Relaxed structures: F-43m ZnTe(110) on F-43m CdSe(110)

3 cells of ZnTe(110) on 3 of CdSe(110), with [1-1-2] along [1-1-2]; the film is strained by +0.4% and +0.4% in the plane and −0.2% along its normal. The learned potential PET-MAD placed the film on the substrate, for up to three pairs of terminations. DFT then relaxed up to 6 Å on each side of the interface, with the rest of the substrate held and the rest of the film rigid, and the same atoms of each slab alone.

The interface (33 Cd, 33 Se, 27 Te and 27 Zn atoms), relaxed in r2SCAN+rVV10:
120
Lattice="4.3211 6.1109 0 -8.6421 6.1109 0 0 0 56" pbc="T T F"
Se -2.155 1.693 7.212
Se -6.476 7.804 7.212
Se -2.155 7.804 7.212
Cd 0.005 0.479 7.944
Cd -4.316 6.59 7.944
Cd 0.005 6.59 7.944
Cd -2.156 3.071 9.436
Cd 2.165 3.071 9.436
Cd -2.156 9.182 9.436
Se -4.318 4.598 9.606
Se 0.003 4.598 9.606
Se -4.318 10.708 9.606
Se -2.156 1.574 11.673
Se -6.477 7.685 11.673
Se -2.156 7.685 11.673
Cd 0.005 0.041 11.762
Cd -4.316 6.152 11.762
Cd 0.005 6.152 11.762
Cd -2.16 3.055 13.868
Cd 2.16 3.055 13.868
Se -4.321 4.583 13.868
Se 0 4.583 13.868
Cd -2.16 9.166 13.868
Se -4.321 10.694 13.868
Cd 0 0 16.029
Se -2.161 1.528 16.029
Cd -4.321 6.111 16.029
Cd 0 6.111 16.029
Se -6.482 7.639 16.029
Se -2.161 7.639 16.029
Cd -2.16 3.055 18.189
Cd 2.16 3.055 18.189
Se -4.321 4.583 18.189
Se 0 4.583 18.189
Cd -2.16 9.166 18.189
Se -4.321 10.694 18.189
Cd 0 0 20.35
Se -2.16 1.528 20.35
Cd -4.321 6.111 20.35
Cd 0 6.111 20.35
Se -6.482 7.639 20.35
Se -2.161 7.639 20.35
Cd -2.16 3.055 22.51
Cd 2.16 3.055 22.51
Se -4.321 4.583 22.51
Se 0 4.583 22.51
Cd -2.16 9.166 22.51
Se -4.321 10.694 22.51
Cd 0.029 0.041 24.649
Cd -4.332 6.093 24.631
Cd -0.03 6.194 24.633
Se -2.145 1.561 24.711
Se -6.441 7.677 24.654
Se -2.233 7.658 24.691
Se -4.488 4.281 26.584
Cd -6.333 9.34 26.702
Se 0.06 4.612 26.759
Cd -2.122 3.135 26.887
Cd -2.43 9.045 27.007
Se -4.242 10.972 26.965
Cd -4.754 6.193 28.224
Se -2.369 7.101 28.752
Cd 0.174 0.643 28.86
Cd 0.116 6.075 28.94
Se -6.226 8.093 28.96
Se -2.262 1.758 29.162
Zn -2.545 7.117 31.328
Te -2.01 9.658 31.314
Zn -1.67 2.611 31.462
Te -0.77 5.122 31.46
Te 0.417 1.058 31.764
Zn -4.105 10.778 32.169
Te -4.249 6.399 33.421
Te -3.099 2.21 33.608
Zn -5.133 3.9 33.595
Zn 0.569 5.768 33.631
Zn -6.511 7.674 33.68
Te 2.645 4.128 33.751
Zn -1.566 2.704 35.716
Zn -2.997 6.843 35.711
Te -2.244 9.394 35.733
Te 0.594 1.165 35.784
Te -0.866 5.258 35.767
Zn -4.426 10.856 35.791
Te -2.995 2.22 37.894
Zn -5.149 3.75 37.895
Te 2.766 4.257 37.894
Zn 0.612 5.787 37.895
Te -4.436 6.295 37.894
Zn -6.589 7.824 37.895
Te 0.606 1.202 40.042
Zn -1.548 2.731 40.043
Te -0.835 5.276 40.042
Zn -2.988 6.805 40.043
Te -2.275 9.35 40.042
Zn -4.429 10.879 40.043
Te -2.995 2.22 42.189
Zn -5.149 3.75 42.19
Te 2.766 4.257 42.189
Zn 0.612 5.787 42.19
Te -4.436 6.295 42.189
Zn -6.589 7.824 42.19
Te 0.62 1.205 44.347
Zn -1.54 2.733 44.308
Te -0.82 5.279 44.347
Zn -2.98 6.807 44.308
Te -2.26 9.353 44.347
Zn -4.42 10.88 44.308
Te -3.001 2.212 46.45
Te 2.76 4.249 46.45
Te -4.441 6.286 46.45
Zn -5.165 3.738 46.55
Zn 0.597 5.775 46.55
Zn -6.605 7.812 46.55
Zn -1.11 2.884 48.076
Zn -2.551 6.958 48.076
Zn -3.991 11.032 48.076
Te 0.754 1.252 48.8
Te -0.686 5.326 48.8
Te -2.126 9.4 48.8

The strained slab of F-43m ZnTe(110) alone (27 Te and 27 Zn atoms), relaxed in r2SCAN+rVV10:
54
Lattice="4.3211 6.1109 0 -8.6421 6.1109 0 0 0 30.72" pbc="T T F"
Te 0.752 1.259 6.603
Te -0.688 5.335 6.603
Te -2.128 9.409 6.603
Zn -1.113 2.892 7.325
Zn -2.554 6.967 7.326
Zn -3.994 11.04 7.325
Zn -5.17 3.755 8.854
Zn 0.592 5.792 8.854
Zn -6.61 7.828 8.854
Te -3.007 2.227 8.952
Te 2.753 4.264 8.952
Te -4.447 6.301 8.953
Te 0.615 1.216 11.053
Zn -1.545 2.744 11.093
Te -0.826 5.29 11.053
Zn -2.985 6.819 11.093
Te -2.266 9.365 11.053
Zn -4.426 10.893 11.092
Te -3.005 2.23 13.211
Zn -5.159 3.759 13.212
Te 2.756 4.267 13.211
Zn 0.603 5.796 13.212
Te -4.446 6.304 13.211
Zn -6.599 7.833 13.212
Te 0.596 1.211 15.359
Zn -1.558 2.74 15.36
Te -0.845 5.285 15.359
Zn -2.998 6.814 15.36
Te -2.285 9.359 15.359
Zn -4.439 10.888 15.36
Te -3.005 2.23 17.506
Zn -5.159 3.759 17.507
Te 2.756 4.267 17.506
Zn 0.603 5.796 17.507
Te -4.446 6.304 17.506
Zn -6.599 7.833 17.507
Zn -1.549 2.742 19.625
Zn -2.99 6.816 19.625
Zn -4.43 10.89 19.625
Te 0.611 1.214 19.664
Te -0.83 5.288 19.664
Te -2.27 9.362 19.664
Te -3.011 2.222 21.767
Te 2.75 4.259 21.767
Te -4.451 6.296 21.767
Zn -5.175 3.748 21.867
Zn 0.587 5.785 21.867
Zn -6.615 7.822 21.867
Zn -1.12 2.893 23.393
Zn -2.561 6.967 23.393
Zn -4.001 11.041 23.393
Te 0.744 1.261 24.117
Te -0.696 5.335 24.117
Te -2.136 9.409 24.117
